Relaxed structures: Pnma TiB(001) on P-3m1 MgAl2C2(0001)

4 cells of TiB(001) on 7 of MgAl2C2(0001), with [010] along [1-100]; the film is strained by −3.4% and −4.3% in the plane and +1.8% along its normal. The learned potential PET-MAD placed the film on the substrate, for up to three pairs of terminations. DFT then relaxed up to 6 Å on each side of the interface, with the rest of the substrate held and the rest of the film rigid, and the same atoms of each slab alone.

The interface (56 Al, 48 B, 56 C, 28 Mg and 48 Ti atoms), relaxed in r2SCAN+rVV10:
236
Lattice="0 5.8304 0 -11.7817 -2.9152 0 0 0 50.4" pbc="T T F"
Al -10.099 -1.94 7.241
Al -8.416 0.975 7.241
Al -5.05 0.975 7.241
Al -1.684 0.975 7.241
Al -6.733 3.89 7.241
Al -3.367 3.89 7.241
Al -0.001 3.891 7.241
C -8.416 -0.969 7.672
C -5.05 -0.969 7.672
C -10.099 1.946 7.672
C -6.733 1.946 7.672
C -3.367 1.946 7.672
C 0 1.946 7.672
C -1.683 4.861 7.672
Mg -10.098 0.004 9.258
Mg -6.731 0.004 9.258
Mg -3.365 0.004 9.258
Mg 0.001 0.004 9.258
Mg -8.415 2.919 9.258
Mg -5.048 2.919 9.258
Mg -1.682 2.919 9.258
C -10.098 -1.942 10.814
C -8.415 0.973 10.814
C -5.049 0.973 10.814
C -1.682 0.973 10.814
C -6.732 3.888 10.814
C -3.365 3.888 10.814
C 0.001 3.888 10.814
Al -8.416 -0.971 11.275
Al -5.05 -0.971 11.275
Al -10.099 1.944 11.275
Al -6.733 1.944 11.275
Al -3.367 1.945 11.275
Al -0.001 1.944 11.275
Al -1.684 4.86 11.275
Al -10.099 -1.944 13.006
Al -8.415 0.972 13.006
Al -5.049 0.972 13.006
Al -1.683 0.972 13.006
Al -6.732 3.887 13.006
Al -3.366 3.887 13.006
Al 0 3.887 13.006
C -8.415 -0.972 13.471
C -5.049 -0.972 13.471
C -10.099 1.943 13.471
C -6.732 1.944 13.471
C -3.366 1.944 13.471
C 0 1.944 13.471
C -1.683 4.859 13.471
Mg -10.099 0 15.024
Mg -6.732 0 15.024
Mg -3.366 0 15.024
Mg 0 0 15.024
Mg -8.415 2.915 15.024
Mg -5.049 2.915 15.024
Mg -1.683 2.915 15.024
C -10.099 -1.944 16.578
C -8.415 0.972 16.578
C -5.049 0.972 16.578
C -1.683 0.972 16.578
C -6.732 3.887 16.578
C -3.366 3.887 16.578
C 0 3.887 16.578
Al -8.415 -0.972 17.042
Al -5.049 -0.972 17.042
Al -10.099 1.943 17.042
Al -6.732 1.944 17.042
Al -3.366 1.944 17.042
Al 0 1.944 17.042
Al -1.683 4.859 17.042
Al -10.099 -1.944 18.767
Al -8.415 0.972 18.767
Al -5.049 0.972 18.767
Al -1.683 0.972 18.767
Al -6.732 3.887 18.767
Al -3.366 3.887 18.767
Al 0 3.887 18.767
C -8.415 -0.972 19.231
C -5.049 -0.972 19.231
C -10.099 1.943 19.231
C -6.732 1.944 19.231
C -3.366 1.944 19.231
C 0 1.944 19.231
C -1.683 4.859 19.231
Mg -10.099 0 20.785
Mg -6.732 0 20.785
Mg -3.366 0 20.785
Mg 0 0 20.785
Mg -8.415 2.915 20.785
Mg -5.049 2.915 20.785
Mg -1.683 2.915 20.785
C -10.099 -1.944 22.338
C -8.415 0.972 22.338
C -5.049 0.972 22.338
C -1.683 0.972 22.338
C -6.732 3.887 22.338
C -3.366 3.887 22.338
C 0 3.887 22.338
Al -8.415 -0.972 22.803
Al -5.049 -0.972 22.803
Al -10.099 1.943 22.803
Al -6.732 1.944 22.803
Al -3.366 1.944 22.803
Al 0 1.944 22.803
Al -1.683 4.859 22.803
Al -10.1 -1.937 24.543
Al -5.038 0.95 24.51
Al -1.673 0.991 24.524
Al -6.744 3.893 24.498
Al -3.365 3.877 24.543
Al -11.761 0.988 24.571
Al -8.448 0.957 24.553
C -11.78 -0.967 25.038
C -8.408 -0.984 25.026
C -5.057 -0.988 24.966
C -6.742 1.938 24.976
C -3.372 1.934 24.976
C -10.091 1.966 24.993
C -1.678 4.872 25.001
Mg -5.207 2.857 26.448
Mg -3.217 0.017 26.508
Mg -6.707 0.059 26.506
Mg -8.4 2.898 26.524
Mg -0.042 0.086 26.627
Mg -1.635 2.996 26.62
Mg -10.222 -0.164 26.748
C -5.171 0.953 27.894
C -11.747 0.969 28.055
C -6.516 3.832 28.144
C -3.16 3.919 28.117
C -9.952 -1.969 28.202
C -8.394 0.946 28.209
C -1.936 0.97 28.155
Al -4.832 -0.933 28.358
Al -10.037 1.953 28.442
Al -3.587 2.025 28.416
Al -8.187 -0.956 28.598
Al -6.792 1.939 28.754
Al -1.525 4.96 28.798
Al -0.859 2.208 29.206
B -10.899 -2.031 29.566
B -5.228 0.807 29.616
B -11.337 0.87 29.693
B -5.804 3.723 29.77
B -5.104 -0.664 30.515
B -10.841 2.283 30.526
B -5.043 2.286 30.467
Ti -3.36 3.74 30.492
B -10.851 -0.61 30.56
Ti -9.078 0.779 30.621
Ti -3.213 0.757 30.648
Ti -9.109 -2.112 30.714
Ti -6.325 0.807 31.68
Ti -0.372 0.788 31.665
Ti -0.439 3.741 31.694
Ti -6.343 3.723 31.839
B -2.142 2.252 31.933
B -2.157 5.165 31.983
B -8.048 -0.652 32.064
B -8.032 2.248 32.056
B -2.48 0.801 32.805
B -2.505 3.704 32.771
Ti -10.159 -0.654 32.897
Ti -4.255 -0.656 32.864
B -8.388 0.801 32.869
Ti -10.141 2.263 32.89
Ti -4.249 2.251 32.858
B -8.395 3.713 32.905
Ti -7.157 -0.652 34.144
Ti -7.159 2.251 34.139
Ti -1.273 2.257 34.077
Ti -1.271 5.171 34.077
B -11.335 -2.116 34.204
B -11.334 0.802 34.204
B -5.427 0.8 34.202
B -5.422 3.713 34.204
B -10.97 -0.658 35.093
B -5.053 -0.66 35.097
B -10.967 2.258 35.096
B -5.054 2.257 35.095
Ti -9.242 -2.112 35.228
Ti -9.242 0.796 35.225
Ti -3.332 0.8 35.203
Ti -3.329 3.712 35.209
Ti -6.283 0.799 36.391
Ti -0.392 0.799 36.391
Ti -6.283 3.714 36.391
Ti -0.392 3.714 36.391
B -8.017 -0.658 36.518
B -8.017 2.257 36.518
B -2.126 2.257 36.518
B -2.126 5.172 36.518
B -8.377 0.799 37.411
B -2.486 0.799 37.411
B -8.377 3.714 37.411
B -2.486 3.714 37.411
Ti -10.109 -0.66 37.537
Ti -4.218 -0.66 37.537
Ti -10.109 2.256 37.537
Ti -4.218 2.256 37.537
Ti -7.183 -0.659 38.697
Ti -7.183 2.256 38.697
Ti -1.293 2.256 38.697
Ti -1.293 5.171 38.697
B -11.332 -2.117 38.801
B -11.332 0.799 38.801
B -5.441 0.799 38.801
B -5.441 3.714 38.801
B -10.976 -0.659 39.685
B -5.085 -0.659 39.685
B -10.976 2.256 39.685
B -5.085 2.256 39.685
Ti -9.258 -2.117 39.871
Ti -9.258 0.798 39.871
Ti -3.367 0.798 39.871
Ti -3.367 3.713 39.871
Ti -6.276 0.798 40.992
Ti -0.386 0.798 40.992
Ti -6.276 3.713 40.992
Ti -0.386 3.713 40.992
B -8.047 -0.659 41.13
B -8.047 2.256 41.13
B -2.157 2.256 41.13
B -2.157 5.171 41.13
B -8.362 0.798 42.049
B -2.471 0.798 42.049
B -8.362 3.713 42.049
B -2.471 3.713 42.049
Ti -10.119 -0.659 42.195
Ti -4.228 -0.659 42.195
Ti -10.119 2.256 42.195
Ti -4.228 2.256 42.195
Ti -7.089 -0.66 43.203
Ti -7.089 2.255 43.203
Ti -1.198 2.255 43.203
Ti -1.198 5.17 43.203

The strained slab of Pnma TiB(001) alone (48 B and 48 Ti atoms), relaxed in r2SCAN+rVV10:
96
Lattice="0 5.8304 0 -11.7817 -2.9152 0 0 0 26.88" pbc="T T F"
B -11.047 -2.119 6.816
B -11.047 0.797 6.816
B -5.158 0.797 6.815
B -5.158 3.712 6.815
B -10.806 -0.661 7.314
B -4.917 -0.661 7.314
B -10.806 2.254 7.315
B -4.916 2.254 7.315
Ti -8.987 -2.118 7.531
Ti -8.987 0.797 7.531
Ti -3.097 0.797 7.532
Ti -3.097 3.713 7.531
Ti -6.325 0.795 8.668
Ti -0.435 0.795 8.668
Ti -6.325 3.711 8.668
Ti -0.435 3.711 8.668
B -8.005 -0.661 8.925
B -8.005 2.254 8.925
B -2.114 2.254 8.925
B -2.114 5.169 8.925
Ti -10.128 -0.661 9.757
Ti -4.237 -0.661 9.757
B -8.376 0.797 9.754
B -2.485 0.797 9.754
Ti -10.128 2.254 9.757
Ti -4.237 2.254 9.757
B -8.376 3.712 9.754
B -2.485 3.712 9.754
Ti -7.136 -0.661 11.024
Ti -7.136 2.254 11.024
Ti -1.246 2.254 11.024
Ti -1.246 5.169 11.024
B -11.3 -2.119 11.092
B -11.3 0.797 11.092
B -5.409 0.797 11.092
B -5.409 3.712 11.092
B -10.934 -0.661 11.99
B -5.043 -0.661 11.99
B -10.934 2.254 11.99
B -5.043 2.255 11.99
Ti -9.211 -2.118 12.117
Ti -9.211 0.797 12.117
Ti -3.32 0.797 12.117
Ti -3.32 3.712 12.117
Ti -6.262 0.797 13.289
Ti -0.371 0.797 13.289
Ti -6.262 3.712 13.289
Ti -0.371 3.712 13.289
B -7.995 -0.66 13.415
B -7.995 2.255 13.415
B -2.105 2.255 13.415
B -2.105 5.17 13.415
B -8.356 0.797 14.309
B -2.465 0.797 14.309
B -8.356 3.712 14.309
B -2.465 3.712 14.309
Ti -10.088 -0.662 14.435
Ti -4.197 -0.662 14.435
Ti -10.088 2.253 14.435
Ti -4.197 2.253 14.435
Ti -7.162 -0.661 15.595
Ti -7.162 2.254 15.595
Ti -1.272 2.254 15.595
Ti -1.272 5.169 15.595
B -11.311 -2.119 15.699
B -11.311 0.796 15.699
B -5.42 0.796 15.699
B -5.42 3.712 15.699
B -10.955 -0.662 16.582
B -5.064 -0.661 16.582
B -10.955 2.254 16.582
B -5.064 2.254 16.582
Ti -9.237 -2.119 16.769
Ti -9.237 0.796 16.769
Ti -3.346 0.796 16.769
Ti -3.346 3.711 16.769
Ti -6.255 0.796 17.889
Ti -0.365 0.796 17.889
Ti -6.255 3.711 17.889
Ti -0.365 3.711 17.889
B -8.026 -0.661 18.028
B -8.026 2.254 18.028
B -2.136 2.254 18.028
B -2.136 5.169 18.028
B -8.341 0.796 18.947
B -2.45 0.796 18.947
B -8.341 3.711 18.947
B -2.45 3.711 18.947
Ti -10.098 -0.661 19.093
Ti -4.207 -0.661 19.093
Ti -10.098 2.254 19.093
Ti -4.207 2.254 19.093
Ti -7.068 -0.662 20.101
Ti -7.068 2.253 20.101
Ti -1.177 2.253 20.101
Ti -1.177 5.168 20.101

The interface (56 Al, 48 B, 56 C, 28 Mg and 48 Ti atoms), relaxed in r2SCAN+rVV10:
236
Lattice="0 5.8304 0 -11.7817 -2.9152 0 0 0 50.4" pbc="T T F"
Al -10.099 -1.94 7.206
Al -8.416 0.975 7.206
Al -5.05 0.975 7.206
Al -1.684 0.975 7.206
Al -6.733 3.89 7.206
Al -3.367 3.89 7.206
Al -0.001 3.891 7.206
C -8.416 -0.969 7.637
C -5.05 -0.969 7.637
C -10.099 1.946 7.637
C -6.733 1.946 7.637
C -3.367 1.946 7.637
C 0 1.946 7.637
C -1.683 4.861 7.637
Mg -10.098 0.004 9.223
Mg -6.731 0.004 9.223
Mg -3.365 0.004 9.223
Mg 0.001 0.004 9.223
Mg -8.415 2.919 9.223
Mg -5.048 2.919 9.223
Mg -1.682 2.919 9.223
C -10.098 -1.942 10.779
C -8.415 0.973 10.779
C -5.049 0.973 10.779
C -1.682 0.973 10.779
C -6.732 3.888 10.779
C -3.365 3.888 10.779
C 0.001 3.888 10.779
Al -8.416 -0.971 11.24
Al -5.05 -0.971 11.24
Al -10.099 1.944 11.24
Al -6.733 1.944 11.24
Al -3.367 1.945 11.24
Al -0.001 1.944 11.24
Al -1.684 4.86 11.24
Al -10.099 -1.944 12.971
Al -8.415 0.972 12.971
Al -5.049 0.972 12.971
Al -1.683 0.972 12.971
Al -6.732 3.887 12.971
Al -3.366 3.887 12.971
Al 0 3.887 12.971
C -8.415 -0.972 13.436
C -5.049 -0.972 13.436
C -10.099 1.943 13.436
C -6.732 1.944 13.436
C -3.366 1.944 13.436
C 0 1.944 13.436
C -1.683 4.859 13.436
Mg -10.099 0 14.989
Mg -6.732 0 14.989
Mg -3.366 0 14.989
Mg 0 0 14.989
Mg -8.415 2.915 14.989
Mg -5.049 2.915 14.989
Mg -1.683 2.915 14.989
C -10.099 -1.944 16.543
C -8.415 0.972 16.543
C -5.049 0.972 16.543
C -1.683 0.972 16.543
C -6.732 3.887 16.543
C -3.366 3.887 16.543
C 0 3.887 16.543
Al -8.415 -0.972 17.007
Al -5.049 -0.972 17.007
Al -10.099 1.943 17.007
Al -6.732 1.944 17.007
Al -3.366 1.944 17.007
Al 0 1.944 17.007
Al -1.683 4.859 17.007
Al -10.099 -1.944 18.732
Al -8.415 0.972 18.732
Al -5.049 0.972 18.732
Al -1.683 0.972 18.732
Al -6.732 3.887 18.732
Al -3.366 3.887 18.732
Al 0 3.887 18.732
C -8.415 -0.972 19.196
C -5.049 -0.972 19.196
C -10.099 1.943 19.196
C -6.732 1.944 19.196
C -3.366 1.944 19.196
C 0 1.944 19.196
C -1.683 4.859 19.196
Mg -10.099 0 20.75
Mg -6.732 0 20.75
Mg -3.366 0 20.75
Mg 0 0 20.75
Mg -8.415 2.915 20.75
Mg -5.049 2.915 20.75
Mg -1.683 2.915 20.75
C -10.099 -1.944 22.303
C -8.415 0.972 22.303
C -5.049 0.972 22.303
C -1.683 0.972 22.303
C -6.732 3.887 22.303
C -3.366 3.887 22.303
C 0 3.887 22.303
Al -8.415 -0.972 22.768
Al -5.049 -0.972 22.768
Al -10.099 1.943 22.768
Al -6.732 1.944 22.768
Al -3.366 1.944 22.768
Al 0 1.944 22.768
Al -1.683 4.859 22.768
Al -10.117 -1.942 24.49
Al -8.393 0.967 24.51
Al -5.069 0.975 24.5
Al -1.673 0.963 24.497
Al -6.742 3.885 24.499
Al -3.352 3.886 24.495
Al -0.006 3.89 24.517
C -1.678 4.862 24.947
C -8.421 -0.984 24.958
C -5.06 -0.967 24.958
C -10.097 1.939 24.967
C -3.371 1.926 24.955
C -6.724 1.957 24.971
C -0.003 1.95 24.966
Mg -9.998 0.008 26.499
Mg -3.413 -0.028 26.468
Mg -1.769 2.842 26.536
Mg -8.574 2.881 26.495
Mg -4.938 3.027 26.48
Mg -11.75 -2.878 26.605
Mg -6.755 -0.097 26.621
C -3.397 3.892 27.762
C -8.374 0.982 27.905
C -10.082 -1.949 27.987
C -1.605 1.029 28.136
Al -6.737 2.028 28.353
C -6.679 3.994 28.417
C -5.053 0.998 28.492
C -0.035 3.95 28.502
Al -1.877 4.909 28.473
Al -11.663 -0.947 28.559
Al -8.539 -0.891 28.676
Al -4.82 -0.96 28.816
Al -9.959 1.984 28.801
Al -3.334 2.085 28.752
Ti -1.364 0.771 30.478
Ti -6.985 3.719 30.525
Ti -0.89 3.71 30.521
Ti -7.103 0.765 30.569
B -2.824 4.974 30.552
B -8.701 2.236 30.721
B -8.67 -0.68 30.842
B -2.769 2.38 30.84
Ti -10.189 -2.108 31.214
Ti -4.272 0.793 31.22
Ti -10.019 0.804 31.707
Ti -4.198 3.714 31.726
B -11.772 -0.672 31.944
B -5.913 2.252 31.938
B -0.012 5.176 31.939
B -5.903 -0.658 31.961
B -0.349 0.792 32.732
B -6.243 0.801 32.75
B -6.25 3.707 32.787
B -0.333 3.711 32.781
Ti -7.978 -0.675 32.945
Ti -2.077 2.233 32.922
Ti -8 2.278 32.915
Ti -2.106 5.176 32.885
Ti -10.884 -0.676 34.06
Ti -5 -0.645 34.057
Ti -5.007 2.242 34.061
Ti -10.889 2.268 34.054
B -9.171 0.8 34.196
B -3.268 0.797 34.242
B -3.281 3.712 34.179
B -9.157 -2.118 34.263
B -8.816 -0.654 35.119
B -2.921 -0.666 35.092
B -8.816 2.251 35.111
B -2.926 2.26 35.103
Ti -7.069 0.798 35.204
Ti -1.177 0.799 35.191
Ti -7.066 3.714 35.203
Ti -1.177 3.713 35.197
Ti -10.029 -2.117 36.381
Ti -10.029 0.798 36.381
Ti -4.138 0.798 36.381
Ti -4.138 3.713 36.381
B -11.763 -0.659 36.508
B -5.872 -0.659 36.508
B -11.763 2.256 36.508
B -5.872 2.256 36.508
B -6.232 0.798 37.401
B -0.341 0.798 37.401
B -6.232 3.714 37.401
B -0.341 3.713 37.401
Ti -7.964 -0.66 37.527
Ti -7.964 2.255 37.527
Ti -2.074 2.255 37.527
Ti -2.074 5.17 37.527
Ti -10.924 -0.66 38.684
Ti -5.033 -0.66 38.684
Ti -10.924 2.255 38.684
Ti -5.033 2.255 38.684
B -9.183 -2.118 38.802
B -9.183 0.798 38.802
B -3.292 0.798 38.802
B -3.292 3.713 38.802
B -8.832 -0.66 39.687
B -2.941 -0.66 39.687
B -8.832 2.255 39.687
B -2.941 2.255 39.687
Ti -7.108 0.798 39.837
Ti -1.217 0.798 39.837
Ti -7.108 3.713 39.837
Ti -1.217 3.713 39.837
Ti -10.037 -2.118 40.979
Ti -10.037 0.797 40.979
Ti -4.146 0.797 40.979
Ti -4.146 3.713 40.979
B -5.895 -0.66 41.119
B -5.895 2.256 41.119
B -0.004 2.256 41.119
B -0.004 5.171 41.119
B -6.236 0.798 41.962
B -0.345 0.798 41.962
B -6.236 3.713 41.962
B -0.345 3.713 41.962
Ti -7.96 -0.659 42.274
Ti -7.96 2.256 42.274
Ti -2.07 2.256 42.274
Ti -2.07 5.171 42.274
B -9.324 -2.118 43.197
B -9.324 0.797 43.197
B -3.433 0.797 43.197
B -3.433 3.712 43.197
Ti -10.895 -0.659 43.277
Ti -5.004 -0.659 43.277
Ti -10.895 2.257 43.277
Ti -5.004 2.257 43.277

The strained slab of Pnma TiB(001) alone (48 B and 48 Ti atoms), relaxed in r2SCAN+rVV10:
96
Lattice="0 5.8304 0 -11.7817 -2.9152 0 0 0 25.92" pbc="T T F"
Ti -7.073 0.782 6.611
Ti -1.182 0.782 6.611
Ti -7.073 3.697 6.611
Ti -1.182 3.697 6.611
B -8.671 -0.676 6.721
B -2.78 -0.676 6.721
B -8.671 2.239 6.721
B -2.78 2.239 6.721
Ti -10.072 -2.133 7.617
Ti -10.072 0.782 7.617
Ti -4.181 0.782 7.617
Ti -4.181 3.697 7.617
B -5.897 -0.676 7.946
B -5.897 2.24 7.946
B -0.006 2.24 7.946
B -0.006 5.155 7.946
B -6.251 0.782 8.774
B -0.36 0.782 8.774
B -6.251 3.697 8.774
B -0.36 3.697 8.774
Ti -7.987 -0.677 8.931
Ti -7.987 2.239 8.931
Ti -2.096 2.239 8.931
Ti -2.096 5.154 8.931
Ti -10.909 -0.676 10.072
Ti -5.018 -0.676 10.072
Ti -10.909 2.239 10.072
Ti -5.018 2.239 10.072
B -9.189 -2.133 10.201
B -9.189 0.782 10.201
B -3.298 0.782 10.201
B -3.298 3.697 10.201
B -8.842 -0.676 11.106
B -2.951 -0.676 11.106
B -8.842 2.24 11.106
B -2.951 2.24 11.106
Ti -7.094 0.782 11.21
Ti -1.204 0.782 11.21
Ti -7.094 3.697 11.21
Ti -1.204 3.697 11.21
Ti -10.053 -2.133 12.385
Ti -10.053 0.782 12.385
Ti -4.162 0.782 12.385
Ti -4.162 3.697 12.385
B -5.895 -0.675 12.511
B -5.895 2.24 12.511
B -0.004 2.24 12.511
B -0.004 5.155 12.511
B -6.255 0.782 13.405
B -0.364 0.782 13.405
B -6.255 3.697 13.405
B -0.364 3.698 13.405
Ti -7.988 -0.676 13.531
Ti -7.988 2.239 13.531
Ti -2.097 2.239 13.531
Ti -2.097 5.154 13.531
Ti -10.947 -0.676 14.688
Ti -5.056 -0.676 14.688
Ti -10.947 2.239 14.688
Ti -5.056 2.239 14.688
B -9.207 -2.134 14.806
B -9.207 0.782 14.806
B -3.316 0.782 14.806
B -3.316 3.697 14.806
B -8.855 -0.676 15.691
B -2.964 -0.676 15.691
B -8.855 2.239 15.691
B -2.964 2.239 15.691
Ti -7.131 0.782 15.841
Ti -1.24 0.782 15.841
Ti -7.131 3.697 15.841
Ti -1.24 3.697 15.841
Ti -10.06 -2.134 16.983
Ti -10.06 0.781 16.983
Ti -4.169 0.781 16.983
Ti -4.169 3.697 16.983
B -5.918 -0.676 17.123
B -5.918 2.24 17.123
B -0.027 2.24 17.123
B -0.027 5.155 17.123
B -6.259 0.782 17.966
B -0.368 0.782 17.966
B -6.259 3.697 17.966
B -0.368 3.697 17.966
Ti -7.984 -0.675 18.277
Ti -7.984 2.24 18.277
Ti -2.093 2.24 18.277
Ti -2.093 5.155 18.277
B -9.348 -2.134 19.201
B -9.348 0.781 19.201
B -3.457 0.781 19.201
B -3.457 3.696 19.201
Ti -10.918 -0.675 19.281
Ti -5.027 -0.675 19.281
Ti -10.918 2.241 19.281
Ti -5.027 2.241 19.281

The interface (56 Al, 48 B, 56 C, 28 Mg and 48 Ti atoms), relaxed in r2SCAN+rVV10:
236
Lattice="0 5.8304 0 -11.7817 -2.9152 0 0 0 50.4" pbc="T T F"
Al -10.099 -1.94 7.146
Al -8.416 0.975 7.146
Al -5.05 0.975 7.146
Al -1.684 0.975 7.146
Al -6.733 3.89 7.146
Al -3.367 3.89 7.146
Al -0.001 3.891 7.146
C -8.416 -0.969 7.577
C -5.05 -0.969 7.577
C -10.099 1.946 7.577
C -6.733 1.946 7.577
C -3.367 1.946 7.577
C 0 1.946 7.577
C -1.683 4.861 7.577
Mg -10.098 0.004 9.163
Mg -6.731 0.004 9.163
Mg -3.365 0.004 9.163
Mg 0.001 0.004 9.163
Mg -8.415 2.919 9.163
Mg -5.048 2.919 9.163
Mg -1.682 2.919 9.163
C -10.098 -1.942 10.719
C -8.415 0.973 10.719
C -5.049 0.973 10.719
C -1.682 0.973 10.719
C -6.732 3.888 10.719
C -3.365 3.888 10.719
C 0.001 3.888 10.719
Al -8.416 -0.971 11.18
Al -5.05 -0.971 11.18
Al -10.099 1.944 11.18
Al -6.733 1.944 11.18
Al -3.367 1.945 11.18
Al -0.001 1.944 11.18
Al -1.684 4.86 11.18
Al -10.099 -1.944 12.912
Al -8.415 0.972 12.912
Al -5.049 0.972 12.912
Al -1.683 0.972 12.912
Al -6.732 3.887 12.912
Al -3.366 3.887 12.912
Al 0 3.887 12.912
C -8.415 -0.972 13.376
C -5.049 -0.972 13.376
C -10.099 1.943 13.376
C -6.732 1.944 13.376
C -3.366 1.944 13.376
C 0 1.944 13.376
C -1.683 4.859 13.376
Mg -10.099 0 14.93
Mg -6.732 0 14.93
Mg -3.366 0 14.93
Mg 0 0 14.93
Mg -8.415 2.915 14.93
Mg -5.049 2.915 14.93
Mg -1.683 2.915 14.93
C -10.099 -1.944 16.483
C -8.415 0.972 16.483
C -5.049 0.972 16.483
C -1.683 0.972 16.483
C -6.732 3.887 16.483
C -3.366 3.887 16.483
C 0 3.887 16.483
Al -8.415 -0.972 16.948
Al -5.049 -0.972 16.948
Al -10.099 1.943 16.948
Al -6.732 1.944 16.948
Al -3.366 1.944 16.948
Al 0 1.944 16.948
Al -1.683 4.859 16.948
Al -10.099 -1.944 18.672
Al -8.415 0.972 18.672
Al -5.049 0.972 18.672
Al -1.683 0.972 18.672
Al -6.732 3.887 18.672
Al -3.366 3.887 18.672
Al 0 3.887 18.672
C -8.415 -0.972 19.136
C -5.049 -0.972 19.136
C -10.099 1.943 19.136
C -6.732 1.944 19.136
C -3.366 1.944 19.136
C 0 1.944 19.136
C -1.683 4.859 19.136
Mg -10.099 0 20.69
Mg -6.732 0 20.69
Mg -3.366 0 20.69
Mg 0 0 20.69
Mg -8.415 2.915 20.69
Mg -5.049 2.915 20.69
Mg -1.683 2.915 20.69
C -10.099 -1.944 22.244
C -8.415 0.972 22.244
C -5.049 0.972 22.244
C -1.683 0.972 22.244
C -6.732 3.887 22.244
C -3.366 3.887 22.244
C 0 3.887 22.244
Al -8.415 -0.972 22.708
Al -5.049 -0.972 22.708
Al -10.099 1.943 22.708
Al -6.732 1.944 22.708
Al -3.366 1.944 22.708
Al 0 1.944 22.708
Al -1.683 4.859 22.708
Al -10.084 -1.945 24.435
Al -5.059 0.953 24.443
Al -1.679 0.956 24.423
Al -6.77 3.888 24.437
Al -0.003 3.891 24.414
Al -8.412 0.976 24.462
Al -3.363 3.903 24.494
C -8.424 -0.959 24.9
C -5.066 -0.993 24.934
C -10.099 1.939 24.882
C -6.733 1.945 24.885
C -3.36 1.949 24.917
C -0.006 1.937 24.858
C -1.681 4.86 24.907
Mg -10.24 -0.014 26.432
Mg -1.505 2.81 26.439
Mg -11.653 2.862 26.429
Mg -5.217 2.851 26.39
Mg -6.662 -0.069 26.523
Mg -3.393 0.304 26.535
Mg -8.501 2.925 26.602
C -5.047 1.026 27.832
C -0.016 3.867 27.795
C -10.214 -1.933 27.867
C -6.846 3.947 28.088
C -1.81 1.049 28.202
C -8.413 1.085 28.387
Al -8.668 -0.9 28.502
Al -6.581 2.005 28.548
Al -1.491 4.932 28.492
Al -11.769 -0.906 28.648
Al -10.254 2.032 28.784
Al -5.238 -0.777 28.881
Al -3.589 1.903 28.887
C -3.392 4.16 29.378
Ti -7.551 3.626 30.399
Ti -1.791 0.717 30.459
Ti -7.877 0.75 30.473
Ti -1.881 3.543 30.606
B -6.104 2.133 30.84
B -0.133 5.041 30.767
B -6.113 -0.71 30.908
B -0.175 2.128 30.876
Ti -3.984 -0.746 31.546
B -11.612 -2.246 31.637
Ti -9.852 -0.782 31.645
B -11.599 0.678 31.64
B -5.728 0.721 31.674
Ti -3.986 2.143 31.695
B -5.738 3.61 31.682
Ti -9.885 2.143 31.765
Ti -6.957 -0.759 32.921
Ti -1.059 2.137 32.92
Ti -6.968 2.159 32.931
B -2.791 3.607 32.949
Ti -1.051 5.059 32.883
B -8.688 0.687 32.996
B -2.803 0.69 32.965
B -8.688 3.612 33.017
B -3.166 -0.769 33.827
B -9.054 -0.765 33.878
B -9.046 2.146 33.903
B -3.158 2.149 33.858
Ti -10.777 -2.229 34.005
Ti -10.778 0.687 34.012
Ti -4.883 0.688 34.01
Ti -4.884 3.606 33.993
Ti -7.835 0.69 35.199
Ti -1.952 0.685 35.171
Ti -7.836 3.608 35.195
Ti -1.952 3.605 35.171
B -6.1 -0.768 35.305
B -6.105 2.149 35.305
B -0.219 2.146 35.311
B -0.219 5.062 35.309
B -11.634 -2.225 36.197
B -11.634 0.69 36.197
B -5.744 0.69 36.197
B -5.744 3.605 36.197
Ti -9.902 -0.768 36.325
Ti -4.011 -0.768 36.325
Ti -9.902 2.147 36.325
Ti -4.011 2.147 36.325
Ti -6.955 -0.768 37.494
Ti -6.955 2.147 37.494
Ti -1.064 2.147 37.494
Ti -1.064 5.062 37.494
B -8.689 0.69 37.621
B -2.798 0.69 37.621
B -8.689 3.605 37.621
B -2.798 3.605 37.621
B -9.05 -0.767 38.504
B -3.159 -0.767 38.504
B -9.05 2.148 38.504
B -3.159 2.148 38.504
Ti -10.781 -2.225 38.637
Ti -10.781 0.691 38.637
Ti -4.89 0.691 38.637
Ti -4.89 3.606 38.637
Ti -7.849 0.69 39.805
Ti -1.958 0.689 39.805
Ti -7.849 3.605 39.805
Ti -1.958 3.605 39.805
B -6.109 -0.767 39.932
B -6.109 2.148 39.932
B -0.218 2.148 39.932
B -0.218 5.063 39.932
B -11.649 -2.225 40.819
B -11.649 0.69 40.819
B -5.759 0.691 40.819
B -5.759 3.606 40.819
Ti -9.917 -0.768 40.927
Ti -4.026 -0.768 40.927
Ti -9.917 2.148 40.927
Ti -4.026 2.148 40.927
Ti -6.971 -0.769 42.118
Ti -6.971 2.147 42.118
Ti -1.08 2.147 42.118
Ti -1.08 5.062 42.118
B -8.684 0.691 42.298
B -2.793 0.691 42.298
B -8.684 3.606 42.298
B -2.793 3.606 42.298
B -9.117 -0.768 43.012
B -3.226 -0.768 43.012
B -9.117 2.147 43.012
B -3.226 2.147 43.012
Ti -10.689 -2.224 43.303
Ti -10.689 0.691 43.303
Ti -4.798 0.691 43.303
Ti -4.798 3.607 43.303
